Relaxed structures from a DFT study of an adlayer of CHC on Pt(111)

They can include metastable forms and reference structures, such as a clean host or a free molecule. Learned potentials proposed many of the starting structures, and made any amorphous part.

A slab (C16H8Pt76), relaxed in rev-vdW-DF2 with the first 38 atoms held:
100
Lattice="12.1874 0 0 -6.0937 10.5546 0 0 0 25" pbc="T T F"
Pt 0 0 6
Pt 4.811 0.555 6
Pt 9.622 1.111 6
Pt 2.245 1.667 6
Pt 7.056 2.222 6
Pt -0.321 2.777 6
Pt 4.49 3.333 6
Pt 9.301 3.889 6
Pt 1.924 4.444 6
Pt 6.735 5 6
Pt -0.641 5.555 6
Pt 4.169 6.111 6
Pt -3.207 6.666 6
Pt 1.604 7.222 6
Pt 6.414 7.777 6
Pt -0.962 8.333 6
Pt 3.849 8.888 6
Pt -3.528 9.444 6
Pt 1.283 9.999 6
Pt 3.207 0.37 8.283
Pt 8.018 0.926 8.283
Pt 0.641 1.481 8.283
Pt 5.452 2.037 8.283
Pt 10.263 2.592 8.283
Pt 2.886 3.148 8.283
Pt 7.697 3.703 8.283
Pt 0.321 4.259 8.283
Pt 5.132 4.814 8.283
Pt -2.245 5.37 8.283
Pt 2.566 5.925 8.283
Pt 7.377 6.481 8.283
Pt 0 7.036 8.283
Pt 4.811 7.592 8.283
Pt -2.566 8.147 8.283
Pt 2.245 8.703 8.283
Pt -5.132 9.258 8.283
Pt -0.321 9.814 8.283
Pt 4.49 10.369 8.283
Pt 1.268 2.933 10.514
Pt 3.135 7.414 10.523
Pt 2.891 10.178 10.524
Pt 1.567 0.174 10.59
Pt 6.385 0.797 10.576
Pt 11.21 1.24 10.612
Pt 3.827 1.894 10.597
Pt 8.645 2.381 10.611
Pt 6.046 3.502 10.583
Pt -1.25 4.061 10.58
Pt 3.524 4.604 10.574
Pt 8.285 5.186 10.561
Pt 0.927 5.783 10.58
Pt -1.671 6.86 10.576
Pt -4.212 7.921 10.593
Pt 0.615 8.533 10.58
Pt 5.485 9.071 10.572
Pt -1.94 9.653 10.619
Pt 5.698 6.316 10.669
Pt 9.504 3.938 12.737
Pt 1.72 4.377 12.747
Pt 2.412 1.734 12.846
Pt 6.766 4.914 12.8
Pt 3.718 6.238 12.819
Pt 3.992 8.867 12.768
Pt -3.573 9.38 12.789
Pt 1.215 10.183 12.768
Pt 4.729 0.556 12.901
Pt -0.375 2.702 12.907
Pt -0.617 5.674 12.894
Pt -0.982 8.448 12.882
Pt 9.735 0.932 12.993
Pt 7.331 2.361 13.217
Pt 6.374 7.561 13.187
C 5.348 5.969 13.906
Pt 5.966 10.401 13.947
Pt -3.212 6.721 14.013
Pt 1.411 7.446 13.992
C 2.542 9.123 14.104
C 1.046 1.601 14.164
C 5.749 1.892 14.191
C 8.283 4.842 14.18
C 2.765 4.903 14.326
C -1.271 6.884 14.326
C -4.795 9.079 14.327
Pt 4.051 3.393 14.391
C 2.506 10.475 14.445
C 8.455 3.503 14.527
C 5.468 4.839 14.714
C -0.101 1.767 14.833
C 2.745 6.21 14.815
C 4.757 1.428 14.916
C -0.371 7.809 14.859
C 7.575 7.854 14.977
H 8.274 0.384 15.381
H 8.927 3.07 15.413
H 6.172 4.783 15.555
H 3.369 6.54 15.652
H -0.516 8.456 15.729
H 4.452 0.926 15.827
H -0.481 2.09 15.797
H 7.167 7.566 15.95

A slab (C18H9Pt76), relaxed in rev-vdW-DF2 with the first 38 atoms held:
103
Lattice="12.1874 0 0 -6.0937 10.5546 0 0 0 25" pbc="T T F"
Pt 0 0 6
Pt 4.811 0.555 6
Pt 9.622 1.111 6
Pt 2.245 1.667 6
Pt 7.056 2.222 6
Pt -0.321 2.777 6
Pt 4.49 3.333 6
Pt 9.301 3.889 6
Pt 1.924 4.444 6
Pt 6.735 5 6
Pt -0.641 5.555 6
Pt 4.169 6.111 6
Pt -3.207 6.666 6
Pt 1.604 7.222 6
Pt 6.414 7.777 6
Pt -0.962 8.333 6
Pt 3.849 8.888 6
Pt -3.528 9.444 6
Pt 1.283 9.999 6
Pt 3.207 0.37 8.283
Pt 8.018 0.926 8.283
Pt 0.641 1.481 8.283
Pt 5.452 2.037 8.283
Pt 10.263 2.592 8.283
Pt 2.886 3.148 8.283
Pt 7.697 3.703 8.283
Pt 0.321 4.259 8.283
Pt 5.132 4.814 8.283
Pt -2.245 5.37 8.283
Pt 2.566 5.925 8.283
Pt 7.377 6.481 8.283
Pt 0 7.036 8.283
Pt 4.811 7.592 8.283
Pt -2.566 8.147 8.283
Pt 2.245 8.703 8.283
Pt -5.132 9.258 8.283
Pt -0.321 9.814 8.283
Pt 4.49 10.369 8.283
Pt 6.431 0.752 10.497
Pt -1.635 6.909 10.491
Pt -4.141 7.94 10.53
Pt 2.95 10.194 10.549
Pt 1.59 0.215 10.587
Pt 3.83 1.859 10.584
Pt 8.676 2.382 10.608
Pt 1.305 2.957 10.588
Pt -1.251 4.076 10.581
Pt 3.542 4.612 10.583
Pt 8.335 5.162 10.59
Pt 0.934 5.797 10.596
Pt 5.768 6.252 10.575
Pt 3.195 7.38 10.637
Pt 0.683 8.534 10.623
Pt 5.508 9.084 10.558
Pt -1.914 9.649 10.593
Pt 11.268 1.299 10.71
Pt 6.081 3.486 10.683
Pt -0.893 5.887 12.748
Pt 5.356 1.625 12.768
Pt 9.434 3.801 12.8
Pt 2.036 4.566 12.763
Pt 6.473 7.566 12.766
Pt 4.046 8.929 12.823
Pt -3.645 9.4 12.772
Pt 1.288 10.297 12.767
Pt 6.903 4.881 12.941
Pt 2.452 1.758 13.042
Pt -0.254 2.857 13.013
Pt 4.021 6.289 12.955
Pt -0.922 8.786 12.968
Pt 9.713 1.031 13.069
C 4.6 0.04 13.547
C 0.241 4.667 13.867
Pt -3.133 6.938 14.022
C 3.303 0.208 14.077
C 5.367 5.12 14.084
C 2.489 9.038 14.106
Pt 7.513 2.444 14.207
C -5.062 9.013 14.171
Pt 5.763 10.421 14.188
C 0.874 1.727 14.282
Pt 3.949 3.544 14.296
C 8.459 5.056 14.261
C -1.162 7.14 14.3
Pt 1.74 7.168 14.347
C 2.554 10.376 14.476
C 1.222 5.168 14.719
C 7.354 7.78 14.774
C 8.806 3.855 14.869
C 4.421 5.517 14.936
C -0.092 7.799 14.904
H 3.076 0.083 15.143
C 0.384 1.258 15.422
C 6.009 2.414 15.368
H 8.45 0.223 15.476
H 1.596 4.631 15.602
H 6.807 7.351 15.62
H 9.528 3.721 15.68
H -0.24 8.494 15.74
H 4.265 5.976 15.908
C 4.891 2.628 15.951
H 0.295 1.445 16.487
H 4.385 2.499 16.899

A slab (C18H9Pt76), relaxed in rev-vdW-DF2 with the first 38 atoms held:
103
Lattice="12.1874 0 0 -6.0937 10.5546 0 0 0 25" pbc="T T F"
Pt 0 0 6
Pt 4.811 0.555 6
Pt 9.622 1.111 6
Pt 2.245 1.667 6
Pt 7.056 2.222 6
Pt -0.321 2.777 6
Pt 4.49 3.333 6
Pt 9.301 3.889 6
Pt 1.924 4.444 6
Pt 6.735 5 6
Pt -0.641 5.555 6
Pt 4.169 6.111 6
Pt -3.207 6.666 6
Pt 1.604 7.222 6
Pt 6.414 7.777 6
Pt -0.962 8.333 6
Pt 3.849 8.888 6
Pt -3.528 9.444 6
Pt 1.283 9.999 6
Pt 3.207 0.37 8.283
Pt 8.018 0.926 8.283
Pt 0.641 1.481 8.283
Pt 5.452 2.037 8.283
Pt 10.263 2.592 8.283
Pt 2.886 3.148 8.283
Pt 7.697 3.703 8.283
Pt 0.321 4.259 8.283
Pt 5.132 4.814 8.283
Pt -2.245 5.37 8.283
Pt 2.566 5.925 8.283
Pt 7.377 6.481 8.283
Pt 0 7.036 8.283
Pt 4.811 7.592 8.283
Pt -2.566 8.147 8.283
Pt 2.245 8.703 8.283
Pt -5.132 9.258 8.283
Pt -0.321 9.814 8.283
Pt 4.49 10.369 8.283
Pt 6.45 0.763 10.522
Pt -1.645 6.888 10.527
Pt -4.152 7.95 10.546
Pt -1.914 9.663 10.504
Pt 1.608 0.206 10.598
Pt 3.863 1.849 10.557
Pt 8.692 2.378 10.59
Pt 1.29 2.93 10.609
Pt 6.094 3.521 10.583
Pt -1.282 4.068 10.644
Pt 3.528 4.592 10.583
Pt 8.336 5.174 10.617
Pt 0.924 5.757 10.622
Pt 5.746 6.271 10.563
Pt 3.18 7.345 10.641
Pt 0.714 8.524 10.565
Pt 5.469 9.085 10.586
Pt 2.88 10.19 10.575
Pt 11.253 1.281 10.712
Pt 5.465 1.916 12.704
Pt -0.881 8.557 12.702
Pt 2.051 4.462 12.76
Pt -0.992 5.742 12.832
Pt 6.418 7.566 12.754
Pt 3.879 8.89 12.784
Pt -3.395 9.354 12.79
Pt 9.215 3.651 12.868
Pt 6.78 4.891 12.862
Pt 3.931 6.295 13.029
Pt 9.532 0.949 13.062
Pt 2.792 1.672 13.096
Pt -0.381 2.818 13.07
Pt 1.052 10.365 13.138
Pt 6.104 10.521 13.156
C 5.137 0.03 13.408
C 0.246 4.548 13.857
C 3.82 0.071 13.981
C 1.13 1.578 14.046
Pt -3.341 6.865 14.023
C -4.983 9.079 13.985
C 5.326 5.118 14.119
C -0.414 7.346 14.244
C 2.22 9.091 14.206
C 8.254 4.97 14.257
Pt 1.556 7.153 14.339
Pt 3.964 3.573 14.427
Pt 7.556 2.167 14.547
C 3.3 9.932 14.483
C -0.04 1.462 14.679
C 1.211 5.125 14.687
C 7.223 7.911 14.73
C -1.479 6.609 14.792
C 8.623 3.82 14.954
C 4.434 5.58 15
H -2.388 10.543 15.071
H 3.872 10.034 15.411
C 6.039 2.373 15.645
H 1.621 4.618 15.572
H 6.656 7.623 15.619
H -0.478 1.437 15.672
H -1.338 5.955 15.661
H 9.368 3.82 15.76
H 4.346 6.057 15.971
C 4.869 2.655 16.089
H 4.31 2.537 17.012

A slab (C18H9Pt76), relaxed in rev-vdW-DF2 with the first 38 atoms held:
103
Lattice="12.1874 0 0 -6.0937 10.5546 0 0 0 25" pbc="T T F"
Pt 0 0 6
Pt 4.811 0.555 6
Pt 9.622 1.111 6
Pt 2.245 1.667 6
Pt 7.056 2.222 6
Pt -0.321 2.777 6
Pt 4.49 3.333 6
Pt 9.301 3.889 6
Pt 1.924 4.444 6
Pt 6.735 5 6
Pt -0.641 5.555 6
Pt 4.169 6.111 6
Pt -3.207 6.666 6
Pt 1.604 7.222 6
Pt 6.414 7.777 6
Pt -0.962 8.333 6
Pt 3.849 8.888 6
Pt -3.528 9.444 6
Pt 1.283 9.999 6
Pt 3.207 0.37 8.283
Pt 8.018 0.926 8.283
Pt 0.641 1.481 8.283
Pt 5.452 2.037 8.283
Pt 10.263 2.592 8.283
Pt 2.886 3.148 8.283
Pt 7.697 3.703 8.283
Pt 0.321 4.259 8.283
Pt 5.132 4.814 8.283
Pt -2.245 5.37 8.283
Pt 2.566 5.925 8.283
Pt 7.377 6.481 8.283
Pt 0 7.036 8.283
Pt 4.811 7.592 8.283
Pt -2.566 8.147 8.283
Pt 2.245 8.703 8.283
Pt -5.132 9.258 8.283
Pt -0.321 9.814 8.283
Pt 4.49 10.369 8.283
Pt 6.446 0.745 10.488
Pt -1.656 6.895 10.498
Pt -4.162 7.953 10.534
Pt 2.936 10.22 10.516
Pt 1.59 0.231 10.575
Pt 3.862 1.86 10.587
Pt 8.676 2.398 10.6
Pt 1.289 2.946 10.615
Pt -1.279 4.062 10.621
Pt 3.527 4.596 10.598
Pt 8.324 5.176 10.584
Pt 0.899 5.772 10.606
Pt 5.748 6.27 10.577
Pt 3.17 7.353 10.614
Pt 0.662 8.506 10.582
Pt 5.477 9.113 10.553
Pt -1.913 9.646 10.572
Pt 6.085 3.492 10.709
Pt 11.247 1.296 10.76
Pt 1.282 10.156 12.728
Pt 5.5 1.59 12.781
Pt 9.225 3.738 12.831
Pt 1.98 4.515 12.776
Pt -0.991 5.832 12.77
Pt 6.371 7.7 12.766
Pt 3.864 8.921 12.768
Pt -3.609 9.424 12.751
Pt 6.882 5.051 12.893
Pt 3.961 6.274 12.948
Pt -0.94 8.708 12.932
Pt 2.626 1.751 13.012
Pt -0.421 2.867 13.073
Pt 9.515 1.041 13.201
C -1.372 10.549 13.521
Pt 5.861 10.544 13.657
C 0.175 4.653 13.888
Pt -3.182 7.003 14.044
C 3.424 0.174 14.053
C 1.04 1.697 14.101
C 5.379 5.23 14.091
C -5.065 9.113 14.131
Pt 4.064 3.573 14.247
C 2.447 8.972 14.194
C 8.395 5.136 14.272
C -1.191 7.109 14.306
Pt 1.724 7.098 14.42
Pt 7.416 2.543 14.454
C 2.411 10.316 14.532
C 1.179 5.101 14.738
C 7.313 7.906 14.787
C -0.055 1.67 14.864
C 8.738 3.963 14.93
C 4.411 5.556 14.949
C -0.115 7.737 14.927
H 3.203 0.071 15.122
C 5.376 2.639 15.334
H 8.179 0.177 15.491
H 1.546 4.533 15.604
H 6.753 7.519 15.643
H 9.5 3.878 15.711
H -0.273 8.465 15.733
H -0.414 1.854 15.872
H 4.227 5.994 15.925
C 6.222 2.08 16.111
H 6.444 1.613 17.06

A slab (C18H9Pt76), relaxed in rev-vdW-DF2 with the first 38 atoms held:
103
Lattice="12.1874 0 0 -6.0937 10.5546 0 0 0 25" pbc="T T F"
Pt 0 0 6
Pt 4.811 0.555 6
Pt 9.622 1.111 6
Pt 2.245 1.667 6
Pt 7.056 2.222 6
Pt -0.321 2.777 6
Pt 4.49 3.333 6
Pt 9.301 3.889 6
Pt 1.924 4.444 6
Pt 6.735 5 6
Pt -0.641 5.555 6
Pt 4.169 6.111 6
Pt -3.207 6.666 6
Pt 1.604 7.222 6
Pt 6.414 7.777 6
Pt -0.962 8.333 6
Pt 3.849 8.888 6
Pt -3.528 9.444 6
Pt 1.283 9.999 6
Pt 3.207 0.37 8.283
Pt 8.018 0.926 8.283
Pt 0.641 1.481 8.283
Pt 5.452 2.037 8.283
Pt 10.263 2.592 8.283
Pt 2.886 3.148 8.283
Pt 7.697 3.703 8.283
Pt 0.321 4.259 8.283
Pt 5.132 4.814 8.283
Pt -2.245 5.37 8.283
Pt 2.566 5.925 8.283
Pt 7.377 6.481 8.283
Pt 0 7.036 8.283
Pt 4.811 7.592 8.283
Pt -2.566 8.147 8.283
Pt 2.245 8.703 8.283
Pt -5.132 9.258 8.283
Pt -0.321 9.814 8.283
Pt 4.49 10.369 8.283
Pt 6.445 0.775 10.52
Pt -1.648 6.885 10.497
Pt -4.149 7.957 10.541
Pt -1.887 9.655 10.533
Pt 1.611 0.212 10.589
Pt 3.864 1.855 10.555
Pt 8.685 2.378 10.589
Pt 1.303 2.941 10.619
Pt 6.096 3.54 10.591
Pt -1.278 4.04 10.604
Pt 3.523 4.604 10.6
Pt 8.337 5.177 10.615
Pt 0.911 5.767 10.616
Pt 5.746 6.284 10.562
Pt 3.169 7.357 10.636
Pt 0.695 8.534 10.6
Pt 5.465 9.095 10.58
Pt 2.873 10.19 10.571
Pt 11.258 1.283 10.718
Pt 5.455 1.949 12.703
Pt 2.014 4.512 12.782
Pt -1.047 5.722 12.763
Pt 6.408 7.601 12.751
Pt -0.909 8.534 12.779
Pt 3.88 8.901 12.785
Pt -3.433 9.393 12.767
Pt 9.207 3.66 12.867
Pt 6.796 4.931 12.872
Pt 9.522 0.964 13.037
Pt 3.939 6.3 13.001
Pt 2.772 1.715 13.089
Pt -0.376 2.884 13.067
Pt 1.031 10.383 13.126
Pt 0.001 0.003 13.179
C 5.124 0.086 13.409
C 0.197 4.647 13.896
C 3.796 0.119 13.957
Pt -3.298 6.893 14.024
C -5 9.103 13.992
C 1.112 1.63 14.05
C 5.331 5.148 14.121
C 2.233 9.126 14.191
C 8.273 5 14.266
C -1.326 7.028 14.271
Pt 1.597 7.199 14.349
Pt 3.956 3.611 14.419
Pt 7.554 2.2 14.536
C 3.304 9.98 14.47
C -0.058 1.519 14.682
C 1.183 5.178 14.715
C 7.251 7.935 14.735
C -0.275 7.745 14.835
H 3.666 0.003 15.043
C 8.64 3.844 14.955
C 4.427 5.614 14.987
H 3.871 10.084 15.4
C 6.038 2.395 15.639
H 1.581 4.671 15.604
H 6.685 7.641 15.622
H -0.448 8.516 15.597
H -0.502 1.507 15.672
H 9.392 3.837 15.754
H 4.317 6.107 15.948
C 4.866 2.687 16.073
H 4.305 2.58 16.997

A slab (C20H10Pt76), relaxed in rev-vdW-DF2 with the first 38 atoms held:
106
Lattice="12.1874 0 0 -6.0937 10.5546 0 0 0 25" pbc="T T F"
Pt 0 0 6
Pt 4.811 0.555 6
Pt 9.622 1.111 6
Pt 2.245 1.667 6
Pt 7.056 2.222 6
Pt -0.321 2.777 6
Pt 4.49 3.333 6
Pt 9.301 3.889 6
Pt 1.924 4.444 6
Pt 6.735 5 6
Pt -0.641 5.555 6
Pt 4.169 6.111 6
Pt -3.207 6.666 6
Pt 1.604 7.222 6
Pt 6.414 7.777 6
Pt -0.962 8.333 6
Pt 3.849 8.888 6
Pt -3.528 9.444 6
Pt 1.283 9.999 6
Pt 3.207 0.37 8.283
Pt 8.018 0.926 8.283
Pt 0.641 1.481 8.283
Pt 5.452 2.037 8.283
Pt 10.263 2.592 8.283
Pt 2.886 3.148 8.283
Pt 7.697 3.703 8.283
Pt 0.321 4.259 8.283
Pt 5.132 4.814 8.283
Pt -2.245 5.37 8.283
Pt 2.566 5.925 8.283
Pt 7.377 6.481 8.283
Pt 0 7.036 8.283
Pt 4.811 7.592 8.283
Pt -2.566 8.147 8.283
Pt 2.245 8.703 8.283
Pt -5.132 9.258 8.283
Pt -0.321 9.814 8.283
Pt 4.49 10.369 8.283
Pt 6.405 0.729 10.506
Pt 3.885 1.894 10.523
Pt 8.32 5.084 10.524
Pt 5.79 6.322 10.542
Pt -1.612 6.799 10.495
Pt -4.237 7.994 10.535
Pt 1.598 0.257 10.624
Pt 11.222 1.333 10.617
Pt 8.648 2.313 10.624
Pt 1.278 3.025 10.622
Pt 6.069 3.477 10.574
Pt -1.277 4.09 10.592
Pt 3.56 4.649 10.584
Pt 3.218 7.421 10.638
Pt 0.647 8.516 10.551
Pt -1.956 9.638 10.592
Pt 2.958 10.184 10.588
Pt 0.953 5.763 10.656
Pt 5.458 9.108 10.665
Pt -3.335 6.628 12.656
Pt 1.291 10.021 12.731
Pt 2.763 1.957 12.805
Pt 9.248 3.745 12.821
Pt 6.871 4.878 12.779
Pt 4.37 5.963 12.85
Pt -1.093 8.152 12.758
Pt 0.061 0.174 12.905
Pt 4.797 0.279 12.943
Pt 6.841 2.182 12.932
Pt -0.254 3.081 12.926
Pt 1.932 4.619 12.916
Pt -3.544 9.37 12.858
Pt 1.501 7.319 12.983
Pt 3.956 8.987 13.027
C 0.97 1.77 13.838
C 3.331 7.108 13.973
C 7.725 0.771 14.143
Pt 4.691 3.587 14.114
Pt -1.484 5.548 14.207
C 5.901 6.116 14.236
C -0.101 7.217 14.22
Pt 6.932 7.76 14.191
C 10.263 2.811 14.269
C 5.551 9.127 14.305
Pt 9.997 0.838 14.371
C 5.357 1.758 14.483
C 2.749 8.148 14.568
C 1.972 1.742 14.697
C 6.124 4.865 14.8
C -3.651 9.157 14.836
C -1.067 3.71 14.89
C 3.028 4.131 14.914
C 5.115 0.564 14.95
C 5.514 10.347 14.961
C 1.891 4.673 15.064
C 8.242 1.056 15.326
C -0.564 6.878 15.415
H 2.439 8.539 15.532
H 6.784 4.62 15.636
H 2.378 1.468 15.662
H 1.129 5.113 15.69
H 0.038 0.082 15.816
H -0.44 3.508 15.765
H -1.165 10.457 15.786
C -3.417 9.267 16.048
H 7.981 1.694 16.167
H -0.531 7.115 16.473
H -3.308 9.263 17.114

A slab (C20H10Pt76), relaxed in rev-vdW-DF2 with the first 38 atoms held:
106
Lattice="12.1874 0 0 -6.0937 10.5546 0 0 0 25" pbc="T T F"
Pt 0 0 6
Pt 4.811 0.555 6
Pt 9.622 1.111 6
Pt 2.245 1.667 6
Pt 7.056 2.222 6
Pt -0.321 2.777 6
Pt 4.49 3.333 6
Pt 9.301 3.889 6
Pt 1.924 4.444 6
Pt 6.735 5 6
Pt -0.641 5.555 6
Pt 4.169 6.111 6
Pt -3.207 6.666 6
Pt 1.604 7.222 6
Pt 6.414 7.777 6
Pt -0.962 8.333 6
Pt 3.849 8.888 6
Pt -3.528 9.444 6
Pt 1.283 9.999 6
Pt 3.207 0.37 8.283
Pt 8.018 0.926 8.283
Pt 0.641 1.481 8.283
Pt 5.452 2.037 8.283
Pt 10.263 2.592 8.283
Pt 2.886 3.148 8.283
Pt 7.697 3.703 8.283
Pt 0.321 4.259 8.283
Pt 5.132 4.814 8.283
Pt -2.245 5.37 8.283
Pt 2.566 5.925 8.283
Pt 7.377 6.481 8.283
Pt 0 7.036 8.283
Pt 4.811 7.592 8.283
Pt -2.566 8.147 8.283
Pt 2.245 8.703 8.283
Pt -5.132 9.258 8.283
Pt -0.321 9.814 8.283
Pt 4.49 10.369 8.283
Pt 1.543 0.261 10.515
Pt 6.419 0.74 10.511
Pt 3.891 1.871 10.533
Pt 8.725 2.396 10.548
Pt 1.289 3.016 10.548
Pt 11.22 1.369 10.562
Pt 6.115 3.521 10.58
Pt -1.2 4.124 10.638
Pt 8.389 5.177 10.573
Pt 0.993 5.732 10.632
Pt 5.804 6.3 10.584
Pt -1.58 6.839 10.584
Pt 3.261 7.381 10.576
Pt -4.207 8.052 10.622
Pt 0.61 8.51 10.551
Pt 5.44 9.064 10.637
Pt -1.952 9.684 10.559
Pt 2.957 10.193 10.58
Pt 3.538 4.592 10.712
Pt 2.85 2.791 12.739
Pt 1.558 7.301 12.743
Pt 1.324 9.996 12.745
Pt -0.092 0.231 12.767
Pt 7.135 2.188 12.786
Pt 9.375 3.697 12.826
Pt 6.916 4.881 12.819
Pt -3.247 6.655 12.757
Pt -3.608 9.919 12.849
Pt -1.013 8.515 12.893
Pt 4.869 0.756 12.952
Pt 4.371 5.905 12.983
Pt 3.929 8.785 13.018
Pt 0.005 3.197 13.091
C 1.161 1.667 13.514
Pt -0.632 5.992 13.689
Pt 6.709 8.022 13.865
C -2.73 8.462 13.88
C 7.906 0.851 14.014
C 2.322 1.101 14.009
C -1.341 4.246 14.244
C 5.944 6.218 14.23
C 2.893 6.476 14.181
Pt 4.944 3.629 14.335
C 5.311 9.392 14.313
Pt 10.363 1.651 14.438
Pt 1.772 4.89 14.422
C 2.745 7.846 14.431
C -3.595 7.639 14.606
C 11.547 0.067 14.938
C 5.225 1.776 14.921
C 9.869 3.567 14.933
C 6.348 5.057 14.877
H 2.724 1.139 15.025
C 5.151 0.529 15.124
C 8.696 0.775 15.084
H 2.291 8.308 15.311
C 3.368 3.84 15.453
C -0.541 6.723 15.474
H -3.407 7.131 15.556
H 0.157 0.249 15.671
H 9.22 3.89 15.747
H 7.039 4.942 15.715
H -0.863 10.158 15.673
H 8.582 0.183 15.993
C 2.372 3.97 16.23
C -0.495 7.16 16.616
H 1.836 3.876 17.163
H -0.452 7.534 17.618

A slab (C20H10Pt76), relaxed in rev-vdW-DF2 with the first 38 atoms held:
106
Lattice="12.1874 0 0 -6.0937 10.5546 0 0 0 25" pbc="T T F"
Pt 0 0 6
Pt 4.811 0.555 6
Pt 9.622 1.111 6
Pt 2.245 1.667 6
Pt 7.056 2.222 6
Pt -0.321 2.777 6
Pt 4.49 3.333 6
Pt 9.301 3.889 6
Pt 1.924 4.444 6
Pt 6.735 5 6
Pt -0.641 5.555 6
Pt 4.169 6.111 6
Pt -3.207 6.666 6
Pt 1.604 7.222 6
Pt 6.414 7.777 6
Pt -0.962 8.333 6
Pt 3.849 8.888 6
Pt -3.528 9.444 6
Pt 1.283 9.999 6
Pt 3.207 0.37 8.283
Pt 8.018 0.926 8.283
Pt 0.641 1.481 8.283
Pt 5.452 2.037 8.283
Pt 10.263 2.592 8.283
Pt 2.886 3.148 8.283
Pt 7.697 3.703 8.283
Pt 0.321 4.259 8.283
Pt 5.132 4.814 8.283
Pt -2.245 5.37 8.283
Pt 2.566 5.925 8.283
Pt 7.377 6.481 8.283
Pt 0 7.036 8.283
Pt 4.811 7.592 8.283
Pt -2.566 8.147 8.283
Pt 2.245 8.703 8.283
Pt -5.132 9.258 8.283
Pt -0.321 9.814 8.283
Pt 4.49 10.369 8.283
Pt 3.911 1.851 10.55
Pt 8.267 5.112 10.541
Pt 0.956 5.638 10.509
Pt -4.241 7.989 10.534
Pt 0.645 8.511 10.539
Pt 1.617 0.223 10.607
Pt 6.42 0.666 10.595
Pt 11.217 1.319 10.612
Pt 8.651 2.303 10.585
Pt 1.329 2.951 10.61
Pt 6.061 3.475 10.558
Pt -1.296 4.058 10.612
Pt 3.575 4.624 10.558
Pt 5.748 6.335 10.583
Pt -1.618 6.785 10.559
Pt 3.227 7.404 10.601
Pt 5.47 9.123 10.629
Pt -1.917 9.62 10.63
Pt 2.913 10.169 10.575
Pt -3.44 6.654 12.695
Pt 1.34 7.006 12.68
Pt 2.771 1.821 12.837
Pt 6.886 2.188 12.819
Pt 9.118 3.792 12.78
Pt 6.647 4.91 12.797
Pt 0.141 0.178 12.913
Pt -0.114 3.019 12.889
Pt 2.319 4.524 12.895
Pt -1.087 8.203 12.868
Pt 3.949 9.299 12.922
Pt -3.517 9.406 12.866
Pt 4.302 6.448 13.04
Pt 1.289 9.847 13.029
Pt 4.893 0.303 13.076
Pt -0.988 5.547 13.231
C 2.826 7.55 13.79
C 1.021 1.762 13.951
C 7.641 0.926 14.135
Pt 6.555 7.708 14.081
C 10.305 3.094 14.198
Pt 4.819 3.221 14.207
C 5.41 9.304 14.323
Pt 10.037 1.123 14.361
C 5.674 5.956 14.403
C 2.505 8.779 14.361
C -0.916 4.019 14.58
C -0.875 7.051 14.629
C -3.825 8.902 14.686
C 1.98 1.686 14.82
C 3.183 4.103 14.854
C 6.077 4.715 14.866
C 4.919 1.458 15.029
C 5.417 10.479 15.038
C 2.153 4.777 15.119
C 4.908 0.213 15.248
C 8.264 1.337 15.241
H 2.566 9.078 15.411
H -0.386 4.084 15.534
H 6.832 4.534 15.637
H 1.454 5.39 15.667
C -4.256 8.333 15.727
H 2.421 1.461 15.778
C -0.736 7.257 15.847
H -1.144 9.859 15.829
H -0.064 0.16 15.911
H 7.986 1.974 16.079
H -4.275 8.024 16.758
H -0.655 7.478 16.893
